Relaxed structures from a DFT study of an adlayer of acac on Al/Co-terminated CoAl(110)

They can include metastable forms and reference structures, such as a clean host or a free molecule. Learned potentials proposed many of the starting structures, and made any amorphous part.

A slab (Al56C5Co56H7O2), relaxed in rev-vdW-DF2 with the first 56 atoms held:
126
Lattice="13.9062 0 0 -4.6354 11.472 0 0 0 27.5" pbc="T T F"
Al 0 0 6
Al 6.953 0 6
Co 4.635 0.819 6
Co 11.589 0.819 6
Al 2.318 1.639 6
Al 9.271 1.639 6
Co 0 2.458 6
Co 6.953 2.458 6
Al 4.635 3.278 6
Al 11.589 3.278 6
Co 2.318 4.097 6
Co 9.271 4.097 6
Al 0 4.917 6
Al 6.953 4.917 6
Co -2.318 5.736 6
Co 4.635 5.736 6
Al 2.318 6.555 6
Al 9.271 6.555 6
Co 0 7.375 6
Co 6.953 7.375 6
Al -2.318 8.194 6
Al 4.635 8.194 6
Co 2.318 9.014 6
Co 9.271 9.014 6
Al 0 9.833 6
Al 6.953 9.833 6
Co -2.318 10.653 6
Co 4.635 10.653 6
Al 3.477 0 8.007
Al 10.43 0 8.007
Co 1.159 0.819 8.007
Co 8.112 0.819 8.007
Al 5.794 1.639 8.007
Al 12.747 1.639 8.007
Co 3.477 2.458 8.007
Co 10.43 2.458 8.007
Al 1.159 3.278 8.007
Al 8.112 3.278 8.007
Co -1.159 4.097 8.007
Co 5.794 4.097 8.007
Al 3.477 4.917 8.007
Al 10.43 4.917 8.007
Co 1.159 5.736 8.007
Co 8.112 5.736 8.007
Al -1.159 6.555 8.007
Al 5.794 6.555 8.007
Co 3.477 7.375 8.007
Co 10.43 7.375 8.007
Al 1.159 8.194 8.007
Al 8.112 8.194 8.007
Co -1.159 9.014 8.007
Co 5.794 9.014 8.007
Al -3.477 9.833 8.007
Al 3.477 9.833 8.007
Co 1.159 10.653 8.007
Co 8.112 10.653 8.007
Al 6.946 0.001 10.011
Co 4.637 0.828 9.989
Co 11.595 0.819 10.03
Al 2.331 1.649 10.015
Al 9.265 1.64 10.018
Co 0.019 2.445 10.02
Co 6.951 2.456 9.998
Al 4.642 3.283 10.002
Al 11.587 3.286 10.027
Co 2.325 4.1 9.988
Co 9.275 4.082 10.014
Al 0.014 4.934 9.983
Al 6.953 4.914 10.02
Co -2.32 5.742 9.985
Co 4.635 5.734 9.993
Al 2.319 6.559 10.015
Al 9.268 6.551 10.006
Co 0.006 7.379 9.984
Co 6.951 7.373 9.996
Al -2.316 8.196 10.009
Al 4.627 8.184 10.001
Co 2.317 9.017 9.99
Co 9.259 9.029 10.023
Al 0.002 9.841 9.992
Al 6.947 9.824 10.017
Co 4.619 10.64 9.97
Co -2.339 10.68 10.043
Al 9.243 11.454 10.047
Co 8.095 0.805 11.934
Co 3.505 2.488 11.92
Co 5.779 4.09 11.939
Co -1.118 4.214 11.888
Co 8.116 5.738 11.941
Co 1.142 5.751 11.934
Co 3.481 7.381 11.933
Co 10.411 7.363 11.925
Co -1.108 9.02 11.895
Co 5.758 8.976 11.919
Co 1.144 10.65 11.936
Co 1.075 0.854 11.994
Co 10.388 2.489 11.974
Al 5.739 11.438 11.989
Al 3.5 0.017 12.115
Al 5.796 1.635 12.142
Al 12.763 1.8 12.09
Al 1.183 3.327 12.098
Al 8.086 3.282 12.143
Al 3.466 4.94 12.137
Al 10.437 4.936 12.132
Al 5.793 6.535 12.136
Al -1.166 6.613 12.141
Al 1.174 8.19 12.139
Al 8.101 8.183 12.116
Al -3.447 9.755 12.145
Al 3.448 9.826 12.125
Co 8.044 10.651 12.083
O -2.941 11.129 13.454
O 11.862 1.512 13.665
C 11.98 0.143 13.927
C 0.607 0.423 13.888
C 8.659 11.047 13.98
H 8.771 10.164 14.627
H 5.27 11.403 14.584
H 1.862 1.906 14.83
C 6.287 11.103 14.881
C 0.918 1.373 15.014
H 6.321 10.008 14.966
H 0.106 2.105 15.13
H 11.116 0.082 15.87
H 1.007 0.806 15.959

A slab (Al56C5Co56H7O2), relaxed in rev-vdW-DF2 with the first 56 atoms held:
126
Lattice="13.9062 0 0 -4.6354 11.472 0 0 0 27.5" pbc="T T F"
Al 0 0 6
Al 6.953 0 6
Co 4.635 0.819 6
Co 11.589 0.819 6
Al 2.318 1.639 6
Al 9.271 1.639 6
Co 0 2.458 6
Co 6.953 2.458 6
Al 4.635 3.278 6
Al 11.589 3.278 6
Co 2.318 4.097 6
Co 9.271 4.097 6
Al 0 4.917 6
Al 6.953 4.917 6
Co -2.318 5.736 6
Co 4.635 5.736 6
Al 2.318 6.555 6
Al 9.271 6.555 6
Co 0 7.375 6
Co 6.953 7.375 6
Al -2.318 8.194 6
Al 4.635 8.194 6
Co 2.318 9.014 6
Co 9.271 9.014 6
Al 0 9.833 6
Al 6.953 9.833 6
Co -2.318 10.653 6
Co 4.635 10.653 6
Al 3.477 0 8.007
Al 10.43 0 8.007
Co 1.159 0.819 8.007
Co 8.112 0.819 8.007
Al 5.794 1.639 8.007
Al 12.747 1.639 8.007
Co 3.477 2.458 8.007
Co 10.43 2.458 8.007
Al 1.159 3.278 8.007
Al 8.112 3.278 8.007
Co -1.159 4.097 8.007
Co 5.794 4.097 8.007
Al 3.477 4.917 8.007
Al 10.43 4.917 8.007
Co 1.159 5.736 8.007
Co 8.112 5.736 8.007
Al -1.159 6.555 8.007
Al 5.794 6.555 8.007
Co 3.477 7.375 8.007
Co 10.43 7.375 8.007
Al 1.159 8.194 8.007
Al 8.112 8.194 8.007
Co -1.159 9.014 8.007
Co 5.794 9.014 8.007
Al -3.477 9.833 8.007
Al 3.477 9.833 8.007
Co 1.159 10.653 8.007
Co 8.112 10.653 8.007
Co 4.645 0.818 9.98
Co 11.591 0.814 9.992
Al 9.278 1.639 10.01
Co 6.961 2.46 9.987
Al 4.632 3.268 10.038
Al 11.585 3.272 9.991
Co 9.268 4.094 9.992
Al -0.013 4.915 9.998
Al 6.951 4.914 10.014
Co 4.632 5.724 10.006
Co 11.572 5.742 9.982
Al 2.326 6.562 9.988
Al 9.263 6.553 10.012
Co -0.005 7.379 9.982
Co 6.95 7.37 9.994
Al -2.323 8.193 10.005
Al 4.641 8.193 10.012
Co 2.329 9.015 9.989
Co 9.266 9.012 9.99
Al 0.008 9.823 10.002
Al 6.95 9.826 10.007
Co -2.335 10.674 10.012
Co 4.645 10.652 9.995
Al 2.335 11.469 10.002
Al 9.258 11.467 10.013
Al 2.348 1.666 10.055
Co 0.029 2.443 10.058
Co 2.311 4.091 10.078
Co 8.151 0.808 11.931
Co 10.44 2.464 11.935
Co -1.224 4.124 11.89
Co 5.799 4.098 11.936
Co 8.1 5.732 11.936
Co 1.097 5.867 11.868
Co 3.471 7.372 11.924
Co 10.419 7.373 11.935
Co -1.159 8.983 11.926
Co 5.802 9.013 11.94
Co 1.204 10.635 11.919
Co 8.098 10.629 11.924
Co 1.225 0.762 11.985
Al 5.887 1.595 12.085
Al 12.722 1.645 12.113
Co 3.643 2.294 12.101
Al 8.128 3.274 12.126
Al 10.4 4.925 12.139
Al -1.199 6.557 12.135
Al 5.783 6.56 12.129
Al 1.162 8.239 12.143
Al 8.107 8.179 12.133
Al -3.468 9.797 12.1
Al 3.501 9.826 12.14
Al -1.078 11.371 12.055
Al 5.808 11.471 12.144
Al 3.427 4.923 12.155
Al 1.086 3.433 12.257
O 0.582 1.975 13.428
O 2.354 4.05 13.609
C 1.554 1.119 13.922
C 3.32 3.049 13.919
C 2.916 1.668 13.974
H 3.596 1.031 14.554
H 4.869 4.438 14.573
H -4.533 11.262 14.788
C 4.349 3.529 14.916
C 1.094 0.202 15.02
H 5.108 2.756 15.099
H -2.836 10.841 15.154
H 3.843 3.766 15.87
H 1.037 0.761 15.971

A slab (Al56C5Co56H7O2), relaxed in rev-vdW-DF2 with the first 56 atoms held:
126
Lattice="13.9062 0 0 -4.6354 11.472 0 0 0 27.5" pbc="T T F"
Al 0 0 6
Al 6.953 0 6
Co 4.635 0.819 6
Co 11.589 0.819 6
Al 2.318 1.639 6
Al 9.271 1.639 6
Co 0 2.458 6
Co 6.953 2.458 6
Al 4.635 3.278 6
Al 11.589 3.278 6
Co 2.318 4.097 6
Co 9.271 4.097 6
Al 0 4.917 6
Al 6.953 4.917 6
Co -2.318 5.736 6
Co 4.635 5.736 6
Al 2.318 6.555 6
Al 9.271 6.555 6
Co 0 7.375 6
Co 6.953 7.375 6
Al -2.318 8.194 6
Al 4.635 8.194 6
Co 2.318 9.014 6
Co 9.271 9.014 6
Al 0 9.833 6
Al 6.953 9.833 6
Co -2.318 10.653 6
Co 4.635 10.653 6
Al 3.477 0 8.007
Al 10.43 0 8.007
Co 1.159 0.819 8.007
Co 8.112 0.819 8.007
Al 5.794 1.639 8.007
Al 12.747 1.639 8.007
Co 3.477 2.458 8.007
Co 10.43 2.458 8.007
Al 1.159 3.278 8.007
Al 8.112 3.278 8.007
Co -1.159 4.097 8.007
Co 5.794 4.097 8.007
Al 3.477 4.917 8.007
Al 10.43 4.917 8.007
Co 1.159 5.736 8.007
Co 8.112 5.736 8.007
Al -1.159 6.555 8.007
Al 5.794 6.555 8.007
Co 3.477 7.375 8.007
Co 10.43 7.375 8.007
Al 1.159 8.194 8.007
Al 8.112 8.194 8.007
Co -1.159 9.014 8.007
Co 5.794 9.014 8.007
Al -3.477 9.833 8.007
Al 3.477 9.833 8.007
Co 1.159 10.653 8.007
Co 8.112 10.653 8.007
Co 4.633 0.817 9.992
Al 2.316 1.636 10.014
Al 9.258 1.638 9.998
Co -0.004 2.446 10.005
Co 6.937 2.464 9.982
Al 4.628 3.276 10.012
Al 11.597 3.284 9.988
Co 2.314 4.092 9.994
Co 9.266 4.101 9.982
Al 0.006 4.915 10.012
Al 6.948 4.915 10.004
Co -2.307 5.737 9.989
Co 4.63 5.734 9.99
Al 2.315 6.548 10.007
Al 9.279 6.546 10.002
Co 0.01 7.375 9.995
Co 6.936 7.396 10.012
Al -2.301 8.191 10.002
Al 4.623 8.189 10.013
Co 2.32 9.008 9.992
Co 9.28 9.013 9.98
Al 0.007 9.833 10.01
Co -2.31 10.654 9.987
Al 2.314 11.466 9.991
Al 9.267 11.462 10.038
Co 11.582 0.813 10.078
Al 6.983 9.86 10.055
Co 4.665 10.637 10.058
Co 1.164 0.821 11.936
Co 8.047 0.846 11.89
Co 3.464 2.454 11.937
Co 10.368 2.59 11.868
Co -1.164 4.094 11.923
Co 5.784 4.096 11.935
Co 1.167 5.736 11.94
Co 8.111 5.705 11.926
Co 3.462 7.351 11.925
Co 10.476 7.357 11.919
Co -1.12 9.002 11.931
Co 1.17 10.659 11.935
Co 5.861 8.956 11.985
Al 5.764 1.647 12.139
Al 1.148 3.283 12.129
Al 8.072 3.279 12.135
Al 3.472 4.901 12.133
Al 10.433 4.961 12.143
Al -1.135 6.548 12.14
Al 5.802 6.519 12.1
Al 8.193 8.092 12.054
Al 1.173 8.193 12.144
Al -3.384 9.79 12.085
Al 3.452 9.839 12.113
Co 8.278 10.487 12.102
Al -1.143 11.468 12.126
Al 12.699 1.646 12.154
Al 10.357 0.156 12.256
O 5.217 10.17 13.428
O 11.626 0.773 13.607
C 6.19 9.314 13.923
C 7.956 11.243 13.921
C 7.552 9.864 13.975
H 0.235 1.16 14.571
H 8.232 9.227 14.556
H 4.738 7.984 14.789
C 13.621 0.253 14.916
C 5.729 8.397 15.021
H -4.162 10.951 15.1
H 6.435 7.565 15.156
H 13.116 0.492 15.87
H 5.671 8.957 15.972

A slab (Al56C5Co56H7O2), relaxed in rev-vdW-DF2 with the first 56 atoms held:
126
Lattice="13.9062 0 0 -4.6354 11.472 0 0 0 27.5" pbc="T T F"
Al 0 0 6
Al 6.953 0 6
Co 4.635 0.819 6
Co 11.589 0.819 6
Al 2.318 1.639 6
Al 9.271 1.639 6
Co 0 2.458 6
Co 6.953 2.458 6
Al 4.635 3.278 6
Al 11.589 3.278 6
Co 2.318 4.097 6
Co 9.271 4.097 6
Al 0 4.917 6
Al 6.953 4.917 6
Co -2.318 5.736 6
Co 4.635 5.736 6
Al 2.318 6.555 6
Al 9.271 6.555 6
Co 0 7.375 6
Co 6.953 7.375 6
Al -2.318 8.194 6
Al 4.635 8.194 6
Co 2.318 9.014 6
Co 9.271 9.014 6
Al 0 9.833 6
Al 6.953 9.833 6
Co -2.318 10.653 6
Co 4.635 10.653 6
Al 3.477 0 8.007
Al 10.43 0 8.007
Co 1.159 0.819 8.007
Co 8.112 0.819 8.007
Al 5.794 1.639 8.007
Al 12.747 1.639 8.007
Co 3.477 2.458 8.007
Co 10.43 2.458 8.007
Al 1.159 3.278 8.007
Al 8.112 3.278 8.007
Co -1.159 4.097 8.007
Co 5.794 4.097 8.007
Al 3.477 4.917 8.007
Al 10.43 4.917 8.007
Co 1.159 5.736 8.007
Co 8.112 5.736 8.007
Al -1.159 6.555 8.007
Al 5.794 6.555 8.007
Co 3.477 7.375 8.007
Co 10.43 7.375 8.007
Al 1.159 8.194 8.007
Al 8.112 8.194 8.007
Co -1.159 9.014 8.007
Co 5.794 9.014 8.007
Al -3.477 9.833 8.007
Al 3.477 9.833 8.007
Co 1.159 10.653 8.007
Co 8.112 10.653 8.007
Al 6.937 0.01 10
Co 4.623 0.816 9.991
Co 11.592 0.816 9.992
Al 2.313 1.64 10.017
Al 9.278 1.643 10
Co 6.959 2.449 9.981
Co 0.007 2.46 9.995
Al 4.625 3.27 9.983
Al 11.603 3.278 10.012
Co 2.324 4.109 10.006
Co 9.292 4.09 9.981
Al 0.01 4.919 10.011
Al 6.965 4.908 9.993
Co -2.307 5.737 9.99
Al 9.284 6.565 9.982
Co 0 7.372 9.991
Al -2.324 8.195 10.014
Al 4.641 8.18 10.024
Co 2.313 9.016 9.976
Co 9.255 9.014 10.007
Al -0.016 9.83 9.999
Co -2.329 10.651 9.998
Co 4.63 10.652 9.976
Al 9.267 11.47 10.014
Co 4.652 5.738 10.073
Al 2.336 6.565 10.053
Co 6.945 7.363 10.073
Al 6.937 9.82 10.051
Co 1.148 0.814 11.94
Co 8.111 0.86 11.919
Co 3.495 2.471 11.928
Co 10.447 2.461 11.932
Co 5.85 3.949 11.862
Co -1.123 4.101 11.936
Co 8.241 5.648 11.862
Co 1.157 5.727 11.941
Co 10.408 7.363 11.928
Co -1.178 9.024 11.935
Co 1.094 10.656 11.919
Co 8.114 10.657 11.941
Co 5.633 9.14 12.043
Al 3.37 9.964 12.046
Al 3.444 0.011 12.143
Al 10.416 0.049 12.105
Al 5.789 1.579 12.148
Al 12.756 1.651 12.13
Al 1.185 3.269 12.142
Al 8.153 3.259 12.141
Al 10.501 4.897 12.145
Al -1.168 6.565 12.128
Co 3.407 7.566 12.051
Al 1.108 8.215 12.103
Al -3.492 9.82 12.144
Al 3.519 4.934 12.184
Al 5.928 6.369 12.247
Al 8.083 8.167 12.186
O 4.606 5.868 13.575
O 6.814 7.475 13.568
C 3.828 7.021 13.884
C 4.523 8.311 13.857
C 5.967 8.572 13.886
H 3.97 9.077 14.417
H 2.186 5.915 14.747
H 7.534 9.776 14.754
C 2.836 6.769 14.989
C 6.517 9.431 14.994
H 2.198 7.649 15.154
H 5.884 10.314 15.157
H 3.377 6.541 15.926
H 6.559 8.844 15.93

A slab (Al56C10Co56H14O4), relaxed in rev-vdW-DF2 with the first 56 atoms held:
140
Lattice="13.9062 0 0 -4.6354 11.472 0 0 0 27.5" pbc="T T F"
Al 0 0 6
Al 6.953 0 6
Co 4.635 0.819 6
Co 11.589 0.819 6
Al 2.318 1.639 6
Al 9.271 1.639 6
Co 0 2.458 6
Co 6.953 2.458 6
Al 4.635 3.278 6
Al 11.589 3.278 6
Co 2.318 4.097 6
Co 9.271 4.097 6
Al 0 4.917 6
Al 6.953 4.917 6
Co -2.318 5.736 6
Co 4.635 5.736 6
Al 2.318 6.555 6
Al 9.271 6.555 6
Co 0 7.375 6
Co 6.953 7.375 6
Al -2.318 8.194 6
Al 4.635 8.194 6
Co 2.318 9.014 6
Co 9.271 9.014 6
Al 0 9.833 6
Al 6.953 9.833 6
Co -2.318 10.653 6
Co 4.635 10.653 6
Al 3.477 0 8.007
Al 10.43 0 8.007
Co 1.159 0.819 8.007
Co 8.112 0.819 8.007
Al 5.794 1.639 8.007
Al 12.747 1.639 8.007
Co 3.477 2.458 8.007
Co 10.43 2.458 8.007
Al 1.159 3.278 8.007
Al 8.112 3.278 8.007
Co -1.159 4.097 8.007
Co 5.794 4.097 8.007
Al 3.477 4.917 8.007
Al 10.43 4.917 8.007
Co 1.159 5.736 8.007
Co 8.112 5.736 8.007
Al -1.159 6.555 8.007
Al 5.794 6.555 8.007
Co 3.477 7.375 8.007
Co 10.43 7.375 8.007
Al 1.159 8.194 8.007
Al 8.112 8.194 8.007
Co -1.159 9.014 8.007
Co 5.794 9.014 8.007
Al -3.477 9.833 8.007
Al 3.477 9.833 8.007
Co 1.159 10.653 8.007
Co 8.112 10.653 8.007
Al 6.955 0.013 9.993
Co 4.641 0.83 9.989
Co 11.59 0.804 10.008
Al 2.334 1.65 10.014
Al 9.266 1.637 10.022
Co 0.026 2.439 10.002
Co 6.953 2.458 9.994
Al 4.643 3.287 10.006
Al 11.571 3.262 9.994
Co 2.319 4.12 10.01
Co 9.269 4.075 10.01
Al 0.017 4.932 9.994
Al 6.945 4.908 10.006
Co 4.635 5.737 9.994
Co 11.563 5.755 10.001
Al 9.254 6.545 10.013
Al 2.323 6.558 10.022
Co -0.002 7.39 10.008
Co 6.948 7.365 9.989
Al -2.297 8.218 10.044
Al 4.633 8.182 9.993
Co 2.332 9.032 9.959
Al 6.948 9.815 10.003
Al 0.005 9.852 10.004
Co 4.62 10.635 9.959
Al 9.25 11.448 10.044
Co 9.281 9.007 10.082
Co -2.329 10.66 10.082
Co -1.159 4.097 11.83
Co 8.087 0.798 11.928
Co 3.509 2.487 11.924
Co 5.794 4.097 11.942
Co 8.079 5.708 11.924
Co 3.501 7.396 11.928
Co 5.759 8.967 11.916
Co 1.193 10.699 11.916
Co 1.085 0.874 11.999
Al 12.767 1.733 12.033
Co 10.416 2.468 11.992
Co 1.172 5.727 11.992
Al -1.178 6.461 12.033
Co 10.503 7.32 11.998
Al 1.23 8.234 11.971
Al 5.723 11.433 11.97
Al 3.528 0.023 12.087
Al 1.186 3.311 12.079
Al 10.402 4.883 12.079
Al 8.06 8.171 12.087
Co -1.057 9.005 12.054
Al 3.476 9.833 12.109
Co 8.008 10.662 12.054
Al 5.803 1.662 12.152
Al 8.097 3.254 12.151
Al 3.492 4.94 12.151
Al 5.785 6.533 12.152
Al -3.477 9.833 12.217
O 9.96 8.456 13.522
O -3.012 11.209 13.524
O 11.78 1.562 13.584
O -0.193 6.633 13.585
C 11.883 0.175 13.848
C -0.299 8.019 13.849
C 0.511 0.481 13.89
C -2.833 7.711 13.889
C -1.62 8.576 13.95
C 8.568 11.089 13.95
H 9.807 0.004 14.527
H 1.777 8.2 14.528
H -1.723 9.447 14.613
H 8.67 10.218 14.613
H 1.703 2.005 14.85
H 9.88 6.189 14.848
C 0.759 8.502 14.823
C 6.188 11.166 14.821
H 0.734 9.596 14.925
H 6.207 10.072 14.919
C 0.756 1.467 15.004
C 10.827 6.726 15.004
H -0.069 2.192 15.063
H -2.256 6.001 15.064
H 11.036 0.158 15.801
H 0.55 8.034 15.802
H 0.805 0.927 15.968
H 10.775 7.267 15.967

A slab (Al56C10Co56H14O4), relaxed in rev-vdW-DF2 with the first 56 atoms held:
140
Lattice="13.9062 0 0 -4.6354 11.472 0 0 0 27.5" pbc="T T F"
Al 0 0 6
Al 6.953 0 6
Co 4.635 0.819 6
Co 11.589 0.819 6
Al 2.318 1.639 6
Al 9.271 1.639 6
Co 0 2.458 6
Co 6.953 2.458 6
Al 4.635 3.278 6
Al 11.589 3.278 6
Co 2.318 4.097 6
Co 9.271 4.097 6
Al 0 4.917 6
Al 6.953 4.917 6
Co -2.318 5.736 6
Co 4.635 5.736 6
Al 2.318 6.555 6
Al 9.271 6.555 6
Co 0 7.375 6
Co 6.953 7.375 6
Al -2.318 8.194 6
Al 4.635 8.194 6
Co 2.318 9.014 6
Co 9.271 9.014 6
Al 0 9.833 6
Al 6.953 9.833 6
Co -2.318 10.653 6
Co 4.635 10.653 6
Al 3.477 0 8.007
Al 10.43 0 8.007
Co 1.159 0.819 8.007
Co 8.112 0.819 8.007
Al 5.794 1.639 8.007
Al 12.747 1.639 8.007
Co 3.477 2.458 8.007
Co 10.43 2.458 8.007
Al 1.159 3.278 8.007
Al 8.112 3.278 8.007
Co -1.159 4.097 8.007
Co 5.794 4.097 8.007
Al 3.477 4.917 8.007
Al 10.43 4.917 8.007
Co 1.159 5.736 8.007
Co 8.112 5.736 8.007
Al -1.159 6.555 8.007
Al 5.794 6.555 8.007
Co 3.477 7.375 8.007
Co 10.43 7.375 8.007
Al 1.159 8.194 8.007
Al 8.112 8.194 8.007
Co -1.159 9.014 8.007
Co 5.794 9.014 8.007
Al -3.477 9.833 8.007
Al 3.477 9.833 8.007
Co 1.159 10.653 8.007
Co 8.112 10.653 8.007
Al 6.972 0.014 9.99
Co 11.583 0.807 9.983
Al 9.274 1.635 10.011
Al 2.348 1.658 10.048
Co 0.022 2.419 10.03
Co 6.964 2.472 9.974
Al 4.635 3.284 10.037
Al 11.566 3.252 9.957
Co 2.321 4.104 10.035
Co 9.261 4.091 9.984
Al -0.003 4.91 10.014
Al 6.951 4.916 9.993
Co 4.64 5.735 9.997
Co 11.559 5.749 10.004
Al 9.256 6.542 10.016
Al 2.326 6.556 10.013
Co -0.002 7.371 10.01
Co 6.95 7.365 9.983
Al -2.299 8.201 10.028
Al 4.648 8.194 10.008
Co 2.345 9.031 9.966
Co 9.289 8.983 10.04
Al 0.012 9.838 10.012
Al 6.946 9.819 9.981
Co 4.643 10.652 9.991
Al 9.256 11.456 10.007
Co 4.624 0.821 10.054
Co -2.317 10.658 10.07
Co -1.266 3.999 11.83
Co 8.12 0.82 11.928
Co 10.454 2.446 11.932
Co 5.837 4.134 11.933
Co 8.078 5.7 11.921
Co 3.509 7.389 11.929
Co 5.819 9.021 11.935
Co 8.042 10.617 11.882
Co 1.264 10.653 11.9
Co 1.242 0.779 11.995
Al 5.839 1.679 12.022
Co 1.192 5.726 11.975
Co 10.515 7.338 12.003
Al 1.242 8.216 11.971
Co -1.058 8.918 12.012
Al 12.722 1.575 12.135
Co 3.496 2.452 12.114
Al 1.12 3.344 12.096
Al 8.14 3.255 12.137
Al 3.504 4.928 12.121
Al 10.383 4.878 12.104
Al -1.187 6.372 12.07
Al 5.797 6.573 12.149
Al 8.082 8.153 12.1
Al 3.538 9.836 12.134
Al -3.51 9.861 12.115
Al 10.415 0.006 12.156
Al -1.113 11.328 12.193
O 0.468 2.001 13.377
O 9.977 8.558 13.49
O -0.208 6.63 13.61
C -0.296 8.018 13.845
O 4.147 0.197 13.889
C 1.544 1.257 13.899
C -2.836 7.789 13.882
C -1.601 8.616 13.93
C 2.74 2.138 14.008
C 4.04 1.555 14.072
H 1.788 8.183 14.505
H 2.585 3.055 14.597
H -1.66 9.504 14.576
H 6.104 1.822 14.714
C 0.777 8.517 14.794
H -4.359 11.249 14.841
H 9.831 6.318 14.865
H 0.764 9.614 14.864
C 5.086 2.132 14.996
H 5.044 3.229 15.023
C 10.788 6.838 15.017
C 1.167 0.383 15.065
H -2.312 6.096 15.104
H -2.632 11.195 15.327
H 0.566 8.081 15.787
H 0.952 1.02 15.944
H 4.896 1.734 16.01
H 10.74 7.405 15.965

A slab (Al56C10Co56H14O4), relaxed in rev-vdW-DF2 with the first 56 atoms held:
140
Lattice="13.9062 0 0 -4.6354 11.472 0 0 0 27.5" pbc="T T F"
Al 0 0 6
Al 6.953 0 6
Co 4.635 0.819 6
Co 11.589 0.819 6
Al 2.318 1.639 6
Al 9.271 1.639 6
Co 0 2.458 6
Co 6.953 2.458 6
Al 4.635 3.278 6
Al 11.589 3.278 6
Co 2.318 4.097 6
Co 9.271 4.097 6
Al 0 4.917 6
Al 6.953 4.917 6
Co -2.318 5.736 6
Co 4.635 5.736 6
Al 2.318 6.555 6
Al 9.271 6.555 6
Co 0 7.375 6
Co 6.953 7.375 6
Al -2.318 8.194 6
Al 4.635 8.194 6
Co 2.318 9.014 6
Co 9.271 9.014 6
Al 0 9.833 6
Al 6.953 9.833 6
Co -2.318 10.653 6
Co 4.635 10.653 6
Al 3.477 0 8.007
Al 10.43 0 8.007
Co 1.159 0.819 8.007
Co 8.112 0.819 8.007
Al 5.794 1.639 8.007
Al 12.747 1.639 8.007
Co 3.477 2.458 8.007
Co 10.43 2.458 8.007
Al 1.159 3.278 8.007
Al 8.112 3.278 8.007
Co -1.159 4.097 8.007
Co 5.794 4.097 8.007
Al 3.477 4.917 8.007
Al 10.43 4.917 8.007
Co 1.159 5.736 8.007
Co 8.112 5.736 8.007
Al -1.159 6.555 8.007
Al 5.794 6.555 8.007
Co 3.477 7.375 8.007
Co 10.43 7.375 8.007
Al 1.159 8.194 8.007
Al 8.112 8.194 8.007
Co -1.159 9.014 8.007
Co 5.794 9.014 8.007
Al -3.477 9.833 8.007
Al 3.477 9.833 8.007
Co 1.159 10.653 8.007
Co 8.112 10.653 8.007
Al 6.971 0.014 9.99
Co 11.583 0.808 9.983
Al 9.274 1.635 10.01
Al 2.348 1.659 10.048
Co 0.022 2.42 10.031
Co 6.964 2.472 9.973
Al 4.635 3.284 10.037
Al 11.566 3.253 9.957
Co 2.321 4.104 10.034
Co 9.261 4.091 9.984
Al -0.003 4.911 10.014
Al 6.951 4.917 9.992
Co 4.64 5.735 9.997
Co 11.559 5.75 10.005
Al 9.255 6.542 10.016
Al 2.326 6.556 10.013
Co -0.002 7.371 10.011
Co 6.95 7.365 9.983
Al -2.299 8.201 10.027
Al 4.648 8.194 10.009
Co 2.344 9.031 9.967
Co 9.288 8.984 10.04
Al 0.012 9.838 10.012
Al 6.945 9.819 9.981
Co 4.643 10.652 9.991
Al 9.256 11.457 10.007
Co 4.624 0.821 10.053
Co -2.317 10.659 10.069
Co -1.266 4 11.831
Co 8.12 0.82 11.928
Co 10.453 2.447 11.932
Co 5.837 4.134 11.932
Co 8.078 5.7 11.921
Co 3.508 7.389 11.929
Co 5.819 9.021 11.936
Co 8.041 10.619 11.882
Co 1.262 10.653 11.901
Co 1.242 0.781 11.996
Al 5.839 1.679 12.021
Co 1.193 5.727 11.974
Co 10.514 7.338 12.002
Al 1.24 8.216 11.973
Co -1.062 8.92 12.012
Al 12.722 1.576 12.135
Co 3.497 2.454 12.113
Al 1.121 3.345 12.097
Al 8.14 3.255 12.137
Al 3.504 4.929 12.121
Al 10.383 4.879 12.105
Al -1.186 6.373 12.073
Al 5.797 6.574 12.149
Al 8.082 8.154 12.101
Al 3.537 9.836 12.135
Al -3.51 9.863 12.113
Al 10.415 0.006 12.156
Al -1.114 11.33 12.191
O 0.472 2.005 13.379
O 9.969 8.559 13.485
O -0.215 6.638 13.617
C -0.306 8.024 13.849
O 4.153 0.201 13.885
C 1.548 1.26 13.9
C -2.844 7.791 13.881
C -1.611 8.621 13.93
C 2.744 2.14 14.008
C 4.045 1.559 14.07
H 1.776 8.2 14.512
H 2.591 3.057 14.599
H -1.673 9.51 14.575
H 6.108 1.83 14.711
C 0.764 8.53 14.799
H -4.35 11.248 14.842
H 9.823 6.322 14.865
H 0.745 9.626 14.866
C 5.089 2.137 14.994
H 5.043 3.234 15.021
C 10.779 6.842 15.018
C 1.171 0.388 15.068
H -2.321 6.101 15.106
H -2.626 11.205 15.335
H 0.553 8.095 15.793
H 0.949 1.027 15.943
H 4.9 1.736 16.007
H 10.73 7.411 15.965
